Relaxed crystal structures

Cs2TlYCl6 (Fm-3m), relaxed in r2SCAN+rVV10:
{"group": "Fm-3m", "cell": {"a": 11.239}, "sites": [["Cs", "8c", 0.25, 0.25, 0.25], ["Tl", "4a", 0, 0, 0], ["Y", "4b", 0.5, 0.5, 0.5], ["Cl", "24e", 0.2675, 0, 0]]}

Cs2CaGeCl6 (Fm-3m), relaxed in r2SCAN+rVV10:
{"group": "Fm-3m", "cell": {"a": 10.638}, "sites": [["Cs", "8c", 0.25, 0.25, 0.25], ["Ge", "4a", 0, 0, 0], ["Ca", "4b", 0.5, 0.5, 0.5], ["Cl", "24e", 0.2476, 0, 0]]}

Cs2MgSnCl6 (Fm-3m), relaxed in r2SCAN+rVV10:
{"group": "Fm-3m", "cell": {"a": 10.559}, "sites": [["Cs", "8c", 0.25, 0.25, 0.25], ["Sn", "4a", 0, 0, 0], ["Mg", "4b", 0.5, 0.5, 0.5], ["Cl", "24e", 0.2637, 0, 0]]}

Cs2CaGeBr6 (Fm-3m), relaxed in r2SCAN+rVV10:
{"group": "Fm-3m", "cell": {"a": 11.19}, "sites": [["Cs", "8c", 0.25, 0.25, 0.25], ["Ge", "4a", 0, 0, 0], ["Ca", "4b", 0.5, 0.5, 0.5], ["Br", "24e", 0.2468, 0, 0]]}
